Relaxed structures: GaAs0.375Sb0.625/In0.1875Al0.8125As on In0.1875Al0.8125As(001)

Each layer is strained to the substrate's lattice, and an alloy is one quasirandom cell.

Bulk GaAs0.375Sb0.625, strained in its (001) plane (GaAs0.375Sb0.625), relaxed in r2SCAN+rVV10:
{"group": "Pm", "cell": {"a": 8.123, "b": 8.123, "c": 12.211, "beta": 90.0}, "sites": [["As", "1a", 0.0051, 0, 0.433], ["As", "1a", 0.4955, 0, 0.9424], ["As", "1a", 0.4966, 0, 0.4332], ["As", "1b", 0.4938, 0.5, 0.4327], ["As", "2c", 0.2555, 0.2462, 0.1914], ["Ga", "1a", 0.2518, 0, 0.3118], ["Ga", "1a", 0.2627, 0, 0.818], ["Ga", "1a", 0.7359, 0, 0.8213], ["Ga", "1a", 0.7506, 0, 0.3255], ["Ga", "1b", 0.2495, 0.5, 0.808], ["Ga", "1b", 0.2612, 0.5, 0.3039], ["Ga", "1b", 0.7359, 0.5, 0.3174], ["Ga", "1b", 0.7505, 0.5, 0.8119], ["Ga", "2c", 0.0014, 0.2362, 0.5559], ["Ga", "2c", 0.0126, 0.2498, 0.0737], ["Ga", "2c", 0.4895, 0.2378, 0.0645], ["Ga", "2c", 0.4974, 0.2499, 0.5474], ["Sb", "1a", 0.0029, 0, 0.9421], ["Sb", "1b", 0.0031, 0.5, 0.4338], ["Sb", "1b", 0.004, 0.5, 0.9419], ["Sb", "1b", 0.4963, 0.5, 0.9408], ["Sb", "2c", 0.2537, 0.2451, 0.6834], ["Sb", "2c", 0.7454, 0.2455, 0.6833], ["Sb", "2c", 0.7467, 0.246, 0.1916]]}

A superlattice of the two layers (20 Al, 35 As, 24 Ga, 4 In and 13 Sb atoms), relaxed in r2SCAN:
96
Lattice="8.1232 0 0 0 8.1232 0 0 0 35.5435" pbc="T T T"
Ga 3.976 0.025 0.746
Ga 3.976 4.038 0.785
Ga 0.095 4.064 0.791
Ga 0.095 8.121 0.782
As 2.051 0.014 2.27
Sb 6.08 0.016 2.284
As 2.043 4.048 2.287
Sb 6.088 4.047 2.301
Ga 2.039 2.028 3.745
Ga 2.091 6.096 3.681
Ga 6.096 2.028 3.916
Ga 6.002 6.097 3.855
As 0.038 2.029 5.249
As 4.03 2.03 5.244
As 4.009 6.094 5.241
Sb 0.026 6.096 5.305
Ga 4.038 0.001 6.657
Ga 4.038 4.062 6.658
Ga 0.014 0.126 6.778
Ga 0.015 3.937 6.777
Sb 2.064 0.044 8.34
Sb 6.054 0.04 8.333
Sb 2.065 4.019 8.345
Sb 6.053 4.022 8.337
Ga 2.024 6.097 9.875
Ga 6.103 6.096 9.914
Ga 2.128 2.028 10.004
Ga 5.975 2.028 10.032
Sb 0.017 2.032 11.532
As 4.025 2.022 11.519
Sb 0.032 6.098 11.528
Sb 4.037 6.103 11.498
Ga 3.986 0.103 13.04
Ga 3.981 3.961 12.999
Ga 0.1 0.005 13.16
Ga 0.1 4.064 13.152
As 2.083 0.04 14.6
Sb 6.065 0.043 14.623
As 2.099 4.032 14.568
Sb 6.045 4.029 14.584
Ga 2.154 6.085 15.96
Ga 2.06 2.052 16.078
Ga 5.938 6.083 16.141
Ga 6.087 2.055 16.264
Sb 0.031 6.004 17.485
As 4.024 2.033 17.612
As 0.054 2.127 17.552
As 3.998 6.093 17.608
Al 4.035 0.004 19.026
Al 4.035 4.057 19.024
In 0.028 0.067 19.135
Al 0.029 3.982 19.138
As 2.076 4.045 20.526
As 6.052 4.045 20.473
As 2.175 0.007 20.609
As 5.955 0.006 20.555
Al 6.019 2.041 21.938
Al 2.087 6.073 21.949
Al 6.038 6.074 21.915
Al 2.103 2.041 21.972
As 8.115 2.028 23.221
As 8.117 6.09 23.22
As 4.071 6.079 23.436
As 4.07 2.038 23.465
Al 4.066 4.065 24.867
In 8.121 4.059 24.853
Al 4.066 8.115 24.873
In 8.121 8.121 24.853
As 2.139 4.062 26.369
As 5.986 4.062 26.37
As 2.128 8.12 26.39
As 5.998 8.12 26.391
Al 2.082 2.042 27.778
Al 6.045 2.042 27.771
Al 2.081 6.078 27.78
Al 6.045 6.078 27.773
As 8.12 2.125 29.095
As 8.119 5.996 29.092
As 4.07 2.028 29.255
As 4.069 6.093 29.256
Al 8.115 4.064 30.606
In 8.112 8.119 30.617
Al 4.073 -0.001 30.67
Al 4.073 4.061 30.663
As 2.016 4.064 32.029
As 6.11 4.064 32.078
As 2.114 8.12 32.127
As 6.01 8.12 32.177
Al 2.026 2.052 33.46
Al 6.096 2.052 33.53
Al 2.041 6.07 33.476
Al 6.086 6.071 33.544
As 0.036 2.035 34.907
As 4.024 2.055 34.881
As 0.038 6.088 34.905
As 4.027 6.07 34.923
